Relaxed structures from a DFT study of Te on Si's site at the 30° Shockley partial in Si (Fd-3m)

They can include metastable forms and reference structures, such as a clean host or a free molecule. Learned potentials proposed many of the starting structures, and made any amorphous part.

The defect in the dipole's cell (Si575Te), relaxed in r2SCAN:
576
Lattice="20.5541 -18.8822 0.9265 19.5229 18.8822 -0.7957 0 0 15.3992" pbc="T T T"
Si 11.992 9.035 -0.316
Si 27.565 9.823 -0.261
Si 25.378 6.67 -0.166
Si 25.36 9.019 -0.181
Si 14.233 9.814 -0.204
Si 14.26 12.182 -0.187
Si 16.547 3.533 -0.08
Si 23.221 3.531 -0.058
Si 16.497 5.889 -0.149
Si 23.168 5.883 -0.117
Si 18.722 6.669 -0.119
Si 18.706 9.025 -0.139
Si 20.929 9.808 -0.133
Si 20.94 12.164 -0.109
Si 23.16 12.95 -0.133
Si 16.503 12.955 -0.123
Si 16.564 15.315 -0.055
Si 23.197 15.306 -0.071
Si 21.014 2.74 -0.037
Si 18.807 16.108 -0.028
Si 12.378 -0.412 0.143
Si 18.911 -0.399 0.091
Si 14.547 0.389 0.074
Si 21.115 0.388 0.078
Si 12.422 -2.78 0.267
Si 25.753 -2.746 0.261
Si 28.093 -6.652 0.408
Si 10.288 -6.038 0.434
Si 10.285 -3.729 0.435
Si 30.343 -3.424 0.444
Si 30.329 -5.822 0.507
Si 8.048 -6.727 0.556
Si 5.88 -2.771 0.668
Si 32.645 -2.729 0.777
Si 5.958 -0.391 0.844
Si 3.796 0.411 0.933
Si 33.099 -0.417 1.032
Si 39.562 -0.406 1.055
Si 37.371 0.396 1.098
Si 4.069 2.765 1.156
Si 6.337 3.532 1.24
Si 6.379 5.896 1.318
Si 33.153 3.586 1.395
Si 33.138 5.935 1.464
Si 8.627 6.651 1.519
Si 30.898 3.052 1.636
Si 28.696 6.712 1.619
Si 28.686 9.052 1.635
Si 10.874 9.848 1.581
Si 9.188 -0.626 1.716
Si 10.951 2.695 1.681
Si 13.135 5.882 1.682
Si 15.357 9.032 1.734
Si 13.173 3.518 1.764
Si 26.538 3.543 1.813
Si 19.839 5.881 1.815
Si 26.499 5.896 1.75
Si 15.366 6.67 1.76
Si 22.056 6.664 1.807
Si 22.036 9.017 1.789
Si 17.589 9.811 1.782
Si 24.252 9.799 1.753
Si 24.254 12.148 1.773
Si 17.608 12.17 1.805
Si 19.838 12.954 1.824
Si 17.676 2.743 1.868
Si 24.34 2.744 1.869
Si 19.893 3.527 1.876
Si 19.891 15.311 1.891
Si 22.117 16.107 1.877
Si 15.595 -0.402 2.045
Si 22.27 -0.402 1.995
Si 28.62 -0.446 2.003
Si 11.246 0.368 2.039
Si 17.798 0.391 2.011
Si 24.476 0.391 1.968
Si 17.973 -16.117 2.077
Si 20.198 -15.321 2.067
Si 20.243 -12.964 2.144
Si 20.175 -3.537 2.119
Si 15.724 -2.756 2.131
Si 22.392 -2.754 2.129
Si 15.828 -12.164 2.191
Si 22.472 -12.179 2.164
Si 15.821 -9.814 2.224
Si 22.486 -9.82 2.196
Si 18.038 -9.03 2.189
Si 24.719 -9.041 2.246
Si 18.014 -6.676 2.18
Si 24.704 -6.68 2.228
Si 13.57 -5.909 2.241
Si 20.231 -5.892 2.173
Si 13.527 -3.555 2.192
Si 26.884 -3.536 2.231
Si 11.387 -9.07 2.346
Si 26.937 -5.898 2.308
Si 9.172 -2.886 2.326
Si 29.118 -2.74 2.314
Te 30.94 0.561 2.279
Si 29.201 -9.848 2.405
Si 11.375 -6.732 2.369
Si 31.448 -6.649 2.467
Si 6.942 -5.956 2.499
Si 6.963 -3.618 2.543
Si 33.697 -5.896 2.655
Si 33.744 -3.53 2.721
Si 7.261 0.366 2.693
Si 36.012 -2.768 2.802
Si 2.727 -0.406 2.85
Si 0.537 0.399 2.898
Si 36.277 -0.414 3.019
Si 34.1 0.381 3.072
Si 7.482 2.707 3.148
Si 34.194 2.757 3.297
Si 32.029 6.701 3.415
Si 9.75 3.435 3.536
Si 9.754 5.827 3.478
Si 11.992 9.035 3.533
Si 29.768 3.704 3.593
Si 29.784 6.02 3.556
Si 11.988 6.653 3.579
Si 14.23 9.818 3.646
Si 27.579 9.81 3.586
Si 14.317 2.736 3.73
Si 27.631 2.769 3.749
Si 16.493 5.884 3.701
Si 23.176 5.881 3.73
Si 18.718 6.666 3.73
Si 25.386 6.673 3.682
Si 18.705 9.023 3.709
Si 25.366 9.023 3.667
Si 20.929 9.808 3.715
Si 14.254 12.188 3.666
Si 20.946 12.165 3.737
Si 16.497 12.955 3.732
Si 23.169 12.951 3.713
Si 21.019 2.741 3.811
Si 16.542 3.526 3.771
Si 23.226 3.527 3.791
Si 16.55 15.315 3.801
Si 23.219 15.309 3.773
Si 18.791 16.106 3.829
Si 18.949 -0.398 3.927
Si 21.152 0.388 3.913
Si 21.281 -16.116 3.986
Si 16.883 -15.321 4.026
Si 23.523 -15.321 4.015
Si 19.053 -2.752 4.033
Si 12.229 -0.43 4.046
Si 25.498 -0.398 3.958
Si 14.439 0.386 3.951
Si 27.676 0.414 3.954
Si 16.916 -12.964 4.102
Si 23.578 -12.962 4.092
Si 19.136 -12.176 4.078
Si 19.143 -9.819 4.111
Si 21.367 -9.036 4.118
Si 21.347 -6.679 4.107
Si 16.901 -5.896 4.106
Si 23.573 -5.899 4.139
Si 16.846 -3.543 4.055
Si 23.517 -3.542 4.078
Si 12.417 -2.777 4.123
Si 25.736 -2.745 4.124
Si 25.82 -12.187 4.16
Si 12.508 -9.845 4.239
Si 25.843 -9.82 4.185
Si 14.712 -9.036 4.16
Si 14.691 -6.686 4.154
Si 28.083 -9.039 4.304
Si 28.086 -6.66 4.261
Si 10.246 -5.918 4.29
Si 10.227 -3.557 4.297
Si 30.329 -3.444 4.313
Si 8.046 -6.726 4.405
Si 30.323 -5.835 4.357
Si 5.922 -2.792 4.509
Si 32.618 -2.729 4.645
Si 6.139 -0.43 4.63
Si 3.933 0.392 4.735
Si 39.498 -0.408 4.938
Si 32.945 -0.393 4.996
Si 37.304 0.397 4.998
Si 4.089 2.756 4.995
Si 30.841 0.613 5.081
Si 6.351 3.521 5.073
Si 6.388 5.889 5.159
Si 33.132 3.606 5.252
Si 33.136 5.944 5.32
Si 30.92 2.902 5.446
Si 8.633 6.647 5.364
Si 10.874 9.845 5.431
Si 10.925 2.68 5.545
Si 13.126 5.871 5.534
Si 28.686 6.724 5.517
Si 28.684 9.06 5.506
Si 13.159 3.503 5.618
Si 26.49 5.9 5.608
Si 15.36 6.662 5.608
Si 15.355 9.026 5.58
Si 22.036 9.015 5.636
Si 17.589 9.806 5.629
Si 24.251 9.797 5.601
Si 24.251 12.145 5.626
Si 17.68 2.743 5.714
Si 24.325 2.744 5.733
Si 19.894 3.526 5.724
Si 26.518 3.549 5.67
Si 19.841 5.88 5.662
Si 22.057 6.663 5.653
Si 17.613 12.165 5.651
Si 19.843 12.952 5.669
Si 19.9 15.309 5.732
Si 22.128 16.107 5.716
Si 15.629 -0.402 5.85
Si 17.823 0.391 5.832
Si 17.955 -16.118 5.941
Si 20.184 -15.32 5.923
Si 22.224 -0.405 5.876
Si 28.896 -0.379 5.851
Si 24.41 0.392 5.871
Si 20.236 -12.963 5.997
Si 15.824 -12.16 6.043
Si 22.466 -12.176 6.016
Si 22.484 -9.817 6.047
Si 18.036 -9.029 6.041
Si 18.01 -6.677 6.034
Si 20.227 -5.894 6.026
Si 13.533 -3.559 6.041
Si 20.168 -3.54 5.973
Si 15.73 -2.756 5.972
Si 22.382 -2.757 5.984
Si 11.096 0.348 5.986
Si 15.821 -9.811 6.076
Si 24.718 -9.038 6.098
Si 24.707 -6.676 6.079
Si 13.575 -5.912 6.083
Si 26.901 -3.522 6.082
Si 11.387 -9.075 6.17
Si 11.379 -6.737 6.169
Si 26.939 -5.887 6.158
Si 29.131 -2.71 6.172
Si 29.202 -9.852 6.254
Si 31.444 -6.653 6.321
Si 9.148 -2.876 6.302
Si 6.938 -5.96 6.352
Si 6.948 -3.623 6.42
Si 33.691 -5.894 6.51
Si 33.73 -3.524 6.586
Si 2.786 -0.405 6.643
Si 7.106 0.395 6.64
Si 35.997 -2.766 6.661
Si 0.593 0.397 6.702
Si 36.164 -0.404 6.91
Si 9.152 -0.623 6.956
Si 33.953 0.414 7.002
Si 7.455 2.725 7.016
Si 34.164 2.774 7.156
Si 9.748 5.831 7.331
Si 32.023 6.714 7.27
Si 9.737 3.443 7.392
Si 29.829 3.581 7.423
Si 29.813 5.931 7.408
Si 11.985 6.652 7.429
Si 11.993 9.032 7.381
Si 27.564 9.825 7.437
Si 16.498 5.888 7.549
Si 25.375 6.673 7.535
Si 25.359 9.021 7.519
Si 14.234 9.811 7.492
Si 14.261 12.178 7.507
Si 14.329 2.737 7.577
Si 27.644 2.765 7.584
Si 16.548 3.532 7.618
Si 23.212 3.531 7.647
Si 23.165 5.883 7.583
Si 18.723 6.667 7.579
Si 18.707 9.023 7.558
Si 20.93 9.806 7.564
Si 20.943 12.162 7.587
Si 23.162 12.948 7.563
Si 16.504 12.953 7.575
Si 16.566 15.312 7.641
Si 23.201 15.304 7.625
Si 27.753 0.415 7.736
Si 21.006 2.74 7.667
Si 18.809 16.105 7.671
Si 21.294 -16.117 7.826
Si 12.382 -0.412 7.841
Si 18.902 -0.399 7.793
Si 25.566 -0.4 7.786
Si 14.551 0.389 7.771
Si 21.102 0.386 7.78
Si 16.866 -15.32 7.887
Si 23.534 -15.324 7.853
Si 23.583 -12.965 7.934
Si 19.132 -12.177 7.93
Si 16.837 -3.54 7.908
Si 23.519 -3.54 7.927
Si 19.043 -2.752 7.886
Si 16.909 -12.963 7.955
Si 25.826 -12.194 8.004
Si 19.144 -9.82 7.962
Si 25.845 -9.825 8.032
Si 14.706 -9.036 8.012
Si 21.367 -9.035 7.969
Si 14.681 -6.686 8.008
Si 21.349 -6.679 7.957
Si 16.891 -5.894 7.958
Si 23.574 -5.897 7.988
Si 12.423 -2.78 7.965
Si 25.742 -2.75 7.97
Si 12.492 -9.822 8.092
Si 28.085 -6.661 8.11
Si 10.289 -6.038 8.132
Si 10.286 -3.73 8.133
Si 28.083 -9.042 8.151
Si 30.322 -5.839 8.211
Si 30.327 -3.45 8.162
Si 8.048 -6.726 8.254
Si 5.884 -2.773 8.363
Si 32.6 -2.716 8.514
Si 5.97 -0.392 8.533
Si 3.812 0.41 8.618
Si 39.568 -0.409 8.747
Si 37.376 0.395 8.792
Si 32.817 -0.372 8.942
Si 4.075 2.765 8.851
Si 6.34 3.531 8.937
Si 6.381 5.895 9.016
Si 33.117 3.606 9.123
Si 33.133 5.944 9.172
Si 8.629 6.649 9.218
Si 28.686 6.733 9.327
Si 28.682 9.067 9.34
Si 10.877 9.841 9.28
Si 9.191 -0.626 9.412
Si 10.951 2.694 9.38
Si 30.908 2.876 9.367
Si 13.136 5.881 9.381
Si 15.359 9.028 9.43
Si 13.173 3.517 9.464
Si 26.536 3.549 9.509
Si 19.837 5.882 9.515
Si 26.495 5.901 9.451
Si 15.367 6.667 9.457
Si 22.053 6.667 9.506
Si 22.035 9.019 9.488
Si 17.592 9.808 9.479
Si 24.251 9.801 9.452
Si 24.254 12.149 9.473
Si 17.614 12.166 9.501
Si 19.843 12.951 9.52
Si 17.672 2.744 9.569
Si 24.338 2.746 9.57
Si 19.888 3.527 9.578
Si 19.9 15.307 9.585
Si 22.125 16.106 9.572
Si 15.591 -0.401 9.747
Si 22.24 -0.402 9.706
Si 28.819 -0.379 9.69
Si 11.249 0.367 9.737
Si 17.793 0.392 9.713
Si 24.434 0.392 9.683
Si 17.974 -16.119 9.779
Si 20.199 -15.321 9.766
Si 20.243 -12.964 9.843
Si 20.171 -3.538 9.821
Si 15.723 -2.755 9.831
Si 22.385 -2.754 9.831
Si 15.822 -12.159 9.896
Si 22.472 -12.179 9.863
Si 15.821 -9.811 9.925
Si 22.487 -9.82 9.896
Si 18.037 -9.028 9.89
Si 24.719 -9.041 9.946
Si 18.012 -6.676 9.88
Si 24.706 -6.679 9.928
Si 13.57 -5.907 9.941
Si 20.229 -5.892 9.874
Si 13.526 -3.554 9.893
Si 26.896 -3.528 9.931
Si 11.385 -9.065 10.047
Si 26.937 -5.891 10.008
Si 9.173 -2.886 10.024
Si 29.121 -2.707 10.016
Si 30.89 0.611 9.96
Si 29.202 -9.851 10.104
Si 11.375 -6.728 10.069
Si 31.453 -6.659 10.166
Si 6.942 -5.954 10.197
Si 6.964 -3.616 10.241
Si 33.704 -5.908 10.349
Si 33.756 -3.545 10.415
Si 7.263 0.365 10.391
Si 36.024 -2.776 10.5
Si 2.756 -0.409 10.533
Si 0.578 0.399 10.572
Si 36.309 -0.421 10.707
Si 34.141 0.383 10.774
Si 7.482 2.706 10.847
Si 34.211 2.76 10.989
Si 32.027 6.716 11.117
Si 9.75 3.434 11.236
Si 9.754 5.826 11.178
Si 29.787 6.026 11.25
Si 11.994 9.032 11.233
Si 29.792 3.717 11.257
Si 11.988 6.651 11.279
Si 14.235 9.81 11.342
Si 27.575 9.821 11.288
Si 14.315 2.737 11.432
Si 27.651 2.771 11.432
Si 16.492 5.885 11.402
Si 23.173 5.887 11.43
Si 18.718 6.667 11.431
Si 25.383 6.678 11.382
Si 18.705 9.024 11.409
Si 25.364 9.028 11.368
Si 20.929 9.809 11.415
Si 14.263 12.175 11.358
Si 20.947 12.166 11.438
Si 16.505 12.95 11.427
Si 23.169 12.952 11.414
Si 21.017 2.743 11.512
Si 16.539 3.527 11.473
Si 23.224 3.534 11.488
Si 16.568 15.308 11.495
Si 23.22 15.31 11.473
Si 18.807 16.105 11.521
Si 18.939 -0.397 11.634
Si 25.518 -0.398 11.637
Si 21.137 0.39 11.622
Si 27.693 0.405 11.581
Si 21.295 -16.116 11.678
Si 16.895 -15.316 11.728
Si 23.531 -15.32 11.71
Si 19.05 -2.75 11.734
Si 12.225 -0.429 11.748
Si 14.436 0.387 11.654
Si 16.922 -12.96 11.8
Si 23.582 -12.961 11.789
Si 19.141 -12.173 11.777
Si 19.146 -9.816 11.81
Si 21.37 -9.033 11.817
Si 21.349 -6.677 11.806
Si 16.901 -5.893 11.806
Si 23.574 -5.897 11.837
Si 16.845 -3.541 11.756
Si 23.52 -3.541 11.776
Si 12.416 -2.775 11.823
Si 25.74 -2.745 11.819
Si 25.823 -12.186 11.858
Si 12.508 -9.835 11.941
Si 25.846 -9.818 11.884
Si 14.713 -9.03 11.86
Si 14.691 -6.682 11.855
Si 28.085 -9.038 12.002
Si 28.093 -6.659 11.957
Si 10.244 -5.915 11.991
Si 10.226 -3.555 11.998
Si 30.349 -3.452 11.994
Si 8.043 -6.718 12.108
Si 30.332 -5.84 12.053
Si 5.923 -2.791 12.209
Si 32.643 -2.746 12.335
Si 6.141 -0.43 12.331
Si 3.936 0.392 12.435
Si 30.955 0.603 12.43
Si 39.566 -0.411 12.606
Si 37.397 0.396 12.648
Si 33.018 -0.415 12.661
Si 4.091 2.756 12.694
Si 6.352 3.521 12.772
Si 33.149 3.614 12.936
Si 6.389 5.889 12.858
Si 33.146 5.95 13.014
Si 30.952 2.857 13.074
Si 8.633 6.649 13.064
Si 10.877 9.847 13.131
Si 10.922 2.681 13.246
Si 13.126 5.871 13.236
Si 28.687 6.733 13.204
Si 28.684 9.067 13.204
Si 13.157 3.503 13.319
Si 26.494 5.902 13.303
Si 15.359 6.663 13.31
Si 15.355 9.026 13.282
Si 22.034 9.018 13.337
Si 17.589 9.806 13.331
Si 24.25 9.798 13.303
Si 24.25 12.147 13.328
Si 29 -0.358 13.42
Si 17.68 2.745 13.415
Si 24.335 2.749 13.422
Si 19.895 3.529 13.424
Si 26.533 3.549 13.351
Si 19.84 5.883 13.363
Si 22.056 6.666 13.354
Si 17.613 12.165 13.352
Si 19.843 12.953 13.37
Si 19.901 15.311 13.433
Si 22.129 16.109 13.417
Si 17.818 0.393 13.537
Si 24.43 0.397 13.549
Si 17.984 -16.119 13.627
Si 20.203 -15.316 13.617
Si 15.625 -0.401 13.554
Si 22.236 -0.402 13.57
Si 20.246 -12.96 13.693
Si 15.832 -12.155 13.74
Si 22.473 -12.171 13.714
Si 22.49 -9.812 13.746
Si 18.04 -9.026 13.74
Si 18.013 -6.674 13.733
Si 20.229 -5.891 13.725
Si 13.533 -3.557 13.742
Si 20.171 -3.537 13.671
Si 15.728 -2.755 13.673
Si 22.386 -2.754 13.681
Si 11.091 0.348 13.688
Si 15.825 -9.807 13.774
Si 24.723 -9.032 13.796
Si 24.716 -6.669 13.776
Si 13.575 -5.91 13.784
Si 26.918 -3.51 13.774
Si 29.156 -2.69 13.844
Si 11.387 -9.07 13.871
Si 11.379 -6.733 13.87
Si 26.951 -5.878 13.853
Si 29.204 -9.85 13.953
Si 31.45 -6.651 14.018
Si 9.146 -2.875 14.004
Si 6.935 -5.957 14.056
Si 6.945 -3.62 14.123
Si 33.704 -5.91 14.2
Si 33.758 -3.548 14.267
Si 36.019 -2.769 14.348
Si 2.789 -0.404 14.348
Si 7.098 0.395 14.347
Si 0.598 0.398 14.405
Si 36.292 -0.414 14.541
Si 34.136 0.422 14.559
Si 9.145 -0.622 14.661
Si 7.452 2.725 14.718
Si 34.208 2.772 14.819
Si 29.824 3.568 15.044
Si 9.747 5.832 15.032
Si 32.033 6.712 14.961
Si 9.734 3.444 15.093
Si 29.824 5.927 15.084
Si 11.984 6.654 15.13
Si 27.826 0.428 15.341
Si 14.329 2.737 15.277
Si 27.646 2.773 15.277
Si 25.616 -0.396 15.449
Si 21.299 -16.116 15.526
Si 16.895 -15.313 15.57
Si 23.537 -15.323 15.553
Si 16.923 -12.958 15.648
Si 23.586 -12.963 15.634
Si 19.142 -12.171 15.627
Si 16.838 -3.539 15.607
Si 23.527 -3.535 15.622
Si 19.046 -2.752 15.585
Si 25.828 -12.19 15.703
Si 19.149 -9.815 15.66
Si 25.848 -9.82 15.731
Si 14.708 -9.036 15.71
Si 21.373 -9.031 15.668
Si 14.682 -6.686 15.707
Si 21.354 -6.674 15.655
Si 16.892 -5.893 15.657
Si 23.581 -5.893 15.685
Si 12.494 -9.823 15.79
Si 28.087 -9.035 15.851
